Relaxed point defects in MgHgSi2P4 (I-4)

Each is one defect in a periodic cell, named by the atoms that it adds and removes. Nearby atoms may have rearranged, and its site needn't be the most stable one. Unless it was free, the lattice is the bulk crystal's, which may come from another functional.

Hg in place of one P atom (Hg7Mg6P23Si12, charge +2, atomic moments summing to 0.5 μB), relaxed in r2SCAN:
48
Lattice="2.8372 -8.5116 -5.2141 2.8372 8.5116 -5.2141 8.5116 -2.8372 5.2141" pbc="T T T"
Hg 5.711 -2.894 -7.797
P 4.24 4.565 -6.564
P 4.282 -1.202 -6.503
P 9.867 -1.199 -6.511
P 7.069 1.192 -6.519
P 7.136 -4.583 -6.439
Si 5.633 -5.683 -5.181
Mg 8.537 -2.901 -5.201
Mg 14.157 -2.87 -5.197
Si 5.699 -0.024 -5.219
Si 11.338 -0.027 -5.23
Mg 2.901 2.883 -5.199
P 6.897 -1.452 -3.979
P 6.812 -7.084 -3.89
P 10.194 -4.261 -3.899
P 4.483 -4.213 -3.942
P 12.499 -1.462 -3.939
P 4.567 1.44 -3.931
P 10.15 1.39 -3.934
Hg 6.571 4.314 -3.894
P 4.513 7.096 -3.941
Hg 2.793 -5.659 -2.686
Si 5.684 -2.799 -2.674
Hg 2.709 0.124 -2.735
Si 5.653 -8.496 -2.614
Hg 8.488 -5.648 -2.591
Si 11.377 -2.862 -2.58
Hg 8.549 -0.097 -2.613
Si 5.67 2.558 -2.333
P 4.32 -1.482 -1.47
P 9.916 -7.336 -1.279
P 7.045 -3.93 -1.283
P 1.362 1.656 -1.252
P 9.919 3.939 -1.291
P 10.021 -1.663 -1.246
P 7.166 1.485 -1.138
Si 2.796 -2.548 -0.314
Mg 5.835 -5.78 -0.174
Mg 11.335 -5.667 -0.022
Si 8.528 -2.804 -0.021
Mg 5.611 -0.028 0.119
Si 8.52 2.796 0.074
P 9.641 -4.279 1.242
P 7.381 -1.369 1.268
P 9.722 1.377 1.322
Si 8.475 -5.682 2.544
Si 8.509 0.024 2.643
Hg 5.927 -2.676 2.835

Hg in place of one P atom (Hg7Mg6P23Si12, charge -2, atomic moments summing to 0.4 μB), loosely relaxed in r2SCAN:
48
Lattice="2.8372 -8.5116 -5.2141 2.8372 8.5116 -5.2141 8.5116 -2.8372 5.2141" pbc="T T T"
Hg 5.838 -2.846 -7.791
Si 8.471 0.034 -7.748
Hg 5.608 2.877 -7.727
P 9.957 -1.175 -6.577
P 4.172 4.619 -6.555
P 4.286 -1.146 -6.521
P 7.112 -4.602 -6.378
P 7.114 1.272 -6.403
Mg 8.566 -2.842 -5.292
Mg 14.096 -2.797 -5.194
Si 5.665 0.046 -5.185
Mg 2.926 2.921 -5.162
Si 5.605 -5.645 -5.117
P 6.868 -1.438 -3.986
P 10.1 1.452 -3.972
P 4.439 -4.182 -3.88
P 10.205 -4.221 -3.923
P 12.472 -1.371 -3.923
P 4.455 1.39 -3.869
Hg 6.509 4.182 -3.904
P 4.467 7.242 -3.949
P 6.779 -7.073 -3.85
Hg 2.688 0.02 -2.728
Hg 8.498 -5.634 -2.615
Si 5.649 -2.75 -2.615
Si 11.372 -2.809 -2.6
Hg 8.476 0.015 -2.584
Si 11.249 2.847 -2.635
Si 5.642 2.601 -2.366
P 4.247 -1.507 -1.365
P 9.951 -7.301 -1.264
P 7.083 -3.901 -1.315
P 10.014 -1.608 -1.265
P 1.378 1.672 -1.218
P 9.942 3.972 -1.21
P 7.054 1.476 -1.032
Si 2.776 -2.674 -0.144
Si 8.455 -8.473 -0.023
Mg 11.348 -5.613 -0.004
Si 8.534 -2.747 -0.018
Mg 5.707 -5.489 0.076
Si 8.537 2.796 0.061
Mg 5.592 -0.118 0.248
P 9.584 -4.292 1.228
P 7.454 -1.365 1.355
P 9.746 1.437 1.376
Hg 5.744 -3.007 2.336
Si 8.561 0.039 2.664

Si in place of one Mg atom (Hg12Mg11P48Si25, charge +2), relaxed in r2SCAN:
96
Lattice="-8.5116 -8.5116 -5.2141 -8.5116 8.5116 5.2141 -5.6744 5.6744 -10.4282" pbc="T T T"
Hg -14.141 0.045 -12.981
P -12.741 -1.628 -11.66
P -15.623 1.663 -11.7
P -9.851 1.761 -11.73
Si -14.186 -2.818 -10.396
Mg -17.066 0.063 -10.383
Mg -11.272 0.065 -10.448
Si -14.16 2.832 -10.434
Si -8.463 2.912 -10.376
Mg -11.365 5.686 -10.413
P -15.37 -1.372 -9.15
P -9.67 -1.393 -9.16
P -12.99 1.394 -9.161
P -7.327 1.4 -9.168
P -15.34 4.279 -9.174
P -21.195 4.382 -9.206
P -7.17 6.979 -9.198
P -13.041 7.094 -9.152
P -9.672 4.302 -9.123
P -18.678 7.082 -9.116
Hg -17.008 2.859 -7.856
Hg -11.337 8.482 -7.86
Hg -11.351 -2.796 -7.847
Si -14.173 0.001 -7.834
Si -8.508 0.006 -7.827
Hg -11.354 2.823 -7.806
Hg -5.724 2.81 -7.773
Si -8.456 5.635 -7.804
Si -19.911 5.742 -7.818
Si -14.187 5.673 -7.834
Hg -16.972 8.514 -7.787
P -9.897 -4.5 -6.529
P -12.788 -1.172 -6.49
P -7.11 -1.161 -6.505
P -15.59 1.18 -6.539
P -9.903 1.169 -6.496
P -18.512 4.493 -6.544
P -12.773 4.519 -6.516
P -15.599 6.799 -6.488
P -9.856 6.869 -6.51
P -12.8 10.178 -6.549
P -7.1 4.492 -6.445
Si -11.279 -5.72 -5.279
Mg -14.188 2.848 -5.253
Mg -14.196 8.497 -5.253
Si -11.419 11.4 -5.295
Mg -14.125 -2.892 -5.22
Mg -8.505 -2.826 -5.224
Si -11.344 -0.01 -5.222
Si -5.681 0.02 -5.225
Mg -8.53 2.827 -5.175
Mg -2.863 2.856 -5.222
Si -17.062 5.638 -5.223
Si -11.321 5.677 -5.241
P -4.49 -1.434 -3.967
P -18.207 1.428 -3.99
P -12.523 1.45 -3.963
P -12.511 7.121 -3.974
P -12.432 -4.319 -3.94
P -6.834 -4.222 -3.929
P -10.17 -1.438 -3.928
P -6.841 1.437 -3.918
P -15.868 4.195 -3.929
P -10.2 4.24 -3.915
P -4.505 4.248 -3.91
P -10.273 10.016 -3.94
Hg -14.146 -0.037 -2.697
Hg -2.878 0.048 -2.682
Si -11.329 -2.855 -2.622
Si -5.648 -2.808 -2.61
Hg -8.522 0.021 -2.591
Si -17.076 2.79 -2.627
Si -11.376 2.83 -2.606
Si -5.682 2.846 -2.598
Hg -14.2 5.705 -2.642
Hg -8.502 5.677 -2.619
Si -11.371 8.535 -2.64
P -12.745 -1.666 -1.308
P -7.063 -1.659 -1.291
P -9.968 1.698 -1.262
P -4.275 1.658 -1.278
P -12.86 3.937 -1.314
P -7.077 4.017 -1.274
P -9.974 7.351 -1.326
P -12.75 9.697 -1.293
P -15.714 1.507 -1.247
Mg -11.402 5.647 -0.086
Si -8.517 8.51 -0.061
Si -17.018 0.01 -0.012
Mg -11.347 0.001 -0.004
Si -8.53 2.881 0.014
Si -14.229 2.782 0.053
P -7.318 7.078 1.205
P -9.715 4.347 1.287
Si -8.463 5.737 2.575
P -9.812 7.017 3.97

Si in place of one Hg atom (Hg11Mg12P48Si25, charge +2), relaxed in r2SCAN:
96
Lattice="-8.5116 -8.5116 -5.2141 -8.5116 8.5116 5.2141 -5.6744 5.6744 -10.4282" pbc="T T T"
P -15.707 -1.304 -14.263
Si -14.195 0.005 -13.038
P -12.893 -1.521 -11.823
P -15.493 1.519 -11.803
P -9.96 1.668 -11.699
Mg -11.344 0.016 -10.412
Si -14.129 2.789 -10.403
Si -8.509 2.854 -10.426
P -9.684 -1.385 -9.156
P -7.349 1.406 -9.15
P -15.372 4.23 -9.178
P -21.046 4.274 -9.165
P -9.614 4.357 -9.154
P -18.688 7.088 -9.175
P -13.025 7.059 -9.162
P -15.386 -1.372 -9.103
P -12.969 1.402 -9.092
Si -14.194 5.649 -7.851
Si -19.894 5.724 -7.892
Hg -11.366 -2.791 -7.834
Si -14.192 0.023 -7.791
Si -8.52 0.012 -7.822
Hg -5.664 2.809 -7.817
Hg -17.065 2.856 -7.814
Hg -11.288 2.898 -7.777
Si -8.461 5.706 -7.757
Hg -17.009 8.532 -7.828
Hg -11.378 8.496 -7.825
P -9.895 -4.471 -6.54
P -12.796 -1.154 -6.474
P -7.125 -1.176 -6.507
P -15.611 1.188 -6.485
P -9.899 1.18 -6.483
P -12.793 4.512 -6.502
P -7.104 4.489 -6.47
P -18.546 4.567 -6.503
P -15.602 6.824 -6.534
P -9.912 6.857 -6.49
P -12.791 10.177 -6.501
Si -11.304 -5.616 -5.24
Mg -8.529 -2.819 -5.235
Si -11.348 0.011 -5.207
Si -5.7 -0.016 -5.211
Mg -14.19 2.843 -5.218
Mg -8.524 2.835 -5.161
Mg -2.864 2.847 -5.235
Si -17.051 5.686 -5.238
Si -11.359 5.674 -5.21
Si -5.743 5.726 -5.199
Mg -14.209 8.503 -5.239
Mg -8.54 8.504 -5.182
Si -11.345 11.329 -5.22
P -12.528 -4.256 -3.957
P -18.23 1.437 -3.954
P -15.885 4.235 -3.969
P -4.504 4.292 -3.962
P -4.589 -1.508 -3.93
P -10.161 -1.432 -3.926
P -12.523 1.447 -3.931
P -6.819 1.446 -3.911
P -10.212 4.237 -3.908
P -12.536 7.117 -3.948
P -10.198 9.909 -3.912
P -6.997 -4.373 -3.833
Si -11.32 -2.892 -2.671
Hg -14.135 -0.052 -2.653
Hg -8.522 0.046 -2.6
Hg -2.866 -0.035 -2.629
Si -17.038 2.827 -2.644
Si -11.391 2.847 -2.579
Si -5.652 2.871 -2.607
Hg -14.211 5.673 -2.647
Hg -8.542 5.663 -2.579
Si -11.365 8.491 -2.599
Si -5.74 -2.859 -2.539
P -12.684 -1.748 -1.283
P -7.097 -1.648 -1.251
P -15.64 1.621 -1.339
P -9.971 1.688 -1.268
P -4.233 1.683 -1.283
P -12.819 4.019 -1.257
P -7.069 4.01 -1.281
P -9.971 7.333 -1.264
P -12.756 9.659 -1.264
Mg -11.344 -0.016 -0.024
Mg -5.655 0.029 -0.004
Si -14.247 2.772 -0.025
Si -8.512 2.84 0
Mg -11.375 5.665 0.013
Mg -5.689 5.685 -0.003
Si -8.528 8.514 0.002
P -9.68 4.287 1.271
P -7.348 7.075 1.282
Si -8.508 5.676 2.6
P -9.924 6.841 3.913
Mg -8.51 8.49 5.178

Mg in place of one Si atom (Hg12Mg13P48Si23, charge -2), relaxed in r2SCAN:
96
Lattice="-8.5116 -8.5116 -5.2141 -8.5116 8.5116 5.2141 -5.6744 5.6744 -10.4282" pbc="T T T"
Mg -14.184 -2.833 -15.622
Hg -14.129 -0.055 -13.035
P -12.581 -1.598 -11.813
P -15.62 1.633 -11.751
P -9.946 1.653 -11.751
Si -8.518 2.812 -10.466
Mg -14.18 -2.829 -10.431
Mg -11.341 0.012 -10.435
Si -19.862 2.846 -10.427
Si -14.2 2.801 -10.444
Mg -11.441 5.619 -10.431
P -18.595 7.056 -9.285
P -7.354 1.367 -9.194
P -9.752 4.236 -9.245
P -20.994 4.303 -9.157
P -15.359 4.256 -9.164
P -9.708 -1.41 -9.116
P -15.435 -1.245 -9.053
P -13.048 1.383 -9.135
P -7.363 7.034 -9.116
P -13.036 7.065 -9.125
Hg -11.351 2.81 -7.854
Si -8.565 5.566 -7.877
Si -19.789 5.754 -7.892
Hg -17.031 8.486 -7.861
Hg -11.393 -2.885 -7.818
Si -8.517 0.002 -7.837
Si -14.277 0.065 -7.763
Hg -17.025 2.833 -7.789
Hg -5.716 2.893 -7.842
Si -14.203 5.652 -7.819
Hg -11.328 8.495 -7.81
P -7.252 4.42 -6.584
P -12.817 -1.137 -6.507
P -7.114 -1.147 -6.494
P -9.918 1.159 -6.495
P -18.469 4.526 -6.518
P -12.784 4.494 -6.495
P -15.596 6.83 -6.496
P -9.901 6.807 -6.526
P -12.778 10.181 -6.504
P -9.904 -4.528 -6.446
P -15.583 1.263 -6.379
Mg -8.51 -2.831 -5.227
Si -17.033 0.023 -5.188
Si -11.366 -0.01 -5.231
Si -5.661 0.02 -5.224
Mg -8.52 2.825 -5.22
Si -17.052 5.68 -5.208
Si -11.337 5.67 -5.225
Mg -14.182 8.505 -5.241
Mg -8.529 8.51 -5.219
Mg -14.171 2.896 -5.122
P -12.52 -4.249 -3.955
P -6.822 -4.225 -3.992
P -12.5 7.128 -3.952
P -10.19 -1.443 -3.947
P -4.496 -1.424 -3.936
P -18.199 1.447 -3.905
P -12.491 1.446 -3.924
P -6.811 1.452 -3.929
P -15.879 4.272 -3.891
P -10.155 4.26 -3.917
P -10.178 9.92 -3.937
P -4.432 4.09 -3.836
Hg -8.488 -0.001 -2.67
Si -11.343 -2.863 -2.63
Si -5.672 -2.849 -2.644
Hg -14.175 -0.006 -2.618
Hg -2.847 0.017 -2.576
Si -17.031 2.845 -2.58
Si -5.59 2.777 -2.552
Si -11.318 2.853 -2.616
Hg -14.175 5.72 -2.613
Hg -8.457 5.719 -2.602
Si -11.346 8.526 -2.603
P -12.74 -1.696 -1.309
P -7.107 -1.712 -1.327
P -15.611 1.664 -1.29
P -9.909 1.68 -1.314
P -12.731 4.025 -1.314
P -7.05 3.97 -1.289
P -12.765 9.707 -1.325
P -4.293 1.582 -1.169
P -9.968 7.371 -1.247
Mg -11.286 -0.033 -0.102
Si -14.155 2.845 -0.036
Si -8.492 2.836 -0.004
Si -2.825 2.789 0.026
Mg -11.345 5.682 0.002
Mg -5.671 5.668 -0.039
Mg -11.346 11.345 0
P -9.672 4.274 1.271
P -7.337 7.066 1.27
Si -8.504 5.671 2.599
P -9.898 6.837 3.927
